Relaxed crystal structures

Cr3SeBr7 (P3m1), relaxed in r2SCAN+rVV10:
{"group": "P3m1", "cell": {"a": 7.275, "c": 6.067}, "sites": [["Cr", "3d", 0.1634, 0.8366, 0], ["Se", "1a", 0, 0, 0.2259], ["Br", "1b", "1/3", "2/3", 0.752], ["Br", "3d", 0.4959, 0.5041, 0.2296], ["Br", "3d", 0.8378, 0.1622, 0.7619]]}

Cr3SeCl7 (P3m1), relaxed in r2SCAN+rVV10:
{"group": "P3m1", "cell": {"a": 6.945, "c": 5.798}, "sites": [["Cr", "3d", 0.1652, 0.8348, 0], ["Se", "1a", 0, 0, 0.2481], ["Cl", "1b", "1/3", "2/3", 0.7529], ["Cl", "3d", 0.4928, 0.5072, 0.2213], ["Cl", "3d", 0.8398, 0.1602, 0.7738]]}

Na2CrSe2 (Immm), relaxed in r2SCAN+rVV10:
{"group": "Immm", "cell": {"a": 8.478, "b": 7.161, "c": 3.717}, "sites": [["Cr", "2a", 0, 0, 0], ["Se", "4h", 0, 0.2395, 0.5], ["Na", "4f", 0.1864, 0.5, 0]]}

AlCr2SeCl5 (Cm), relaxed in r2SCAN+rVV10:
{"group": "Cm", "cell": {"a": 6.201, "b": 11.784, "c": 6.03, "beta": 106.35}, "sites": [["Cr", "4b", 0.5, 0.1605, 0], ["Al", "2a", 0.0978, 0, 0.3554], ["Se", "2a", 0.7098, 0, 0.2489], ["Cl", "4b", 0.2539, 0.155, 0.2663], ["Cl", "4b", 0.761, 0.1924, 0.7915], ["Cl", "2a", 0.2153, 0, 0.7322]]}

Cr2SeCl8 (C2/m), relaxed in r2SCAN+rVV10:
{"group": "C2/m", "cell": {"a": 14.458, "b": 6.842, "c": 6.188, "beta": 120.45}, "sites": [["Cr", "4e", 0.25, 0.25, 0], ["Se", "2a", 0, 0, 0], ["Cl", "4i", 0.848, 0, 0.285], ["Cl", "4i", 0.3553, 0, 0.2783], ["Cl", "8j", 0.1387, 0.2495, 0.1768]]}

AlCr2SeCl7 (Cm), relaxed in r2SCAN+rVV10:
{"group": "Cm", "cell": {"a": 11.967, "b": 6.941, "c": 5.847, "beta": 90.26}, "sites": [["Al", "2a", 0.165, 0, 0], ["Cr", "4b", 0.921, 0.2472, -0.0064], ["Se", "2a", 0.0003, 0, 0.2458], ["Cl", "2a", 0.3301, 0, 0.7542], ["Cl", "2a", 0.4969, 0, 0.2125], ["Cl", "4b", 0.7563, 0.7373, 0.2111], ["Cl", "2a", 0.8423, 0, 0.7697], ["Cl", "4b", 0.5844, 0.2615, 0.7687]]}
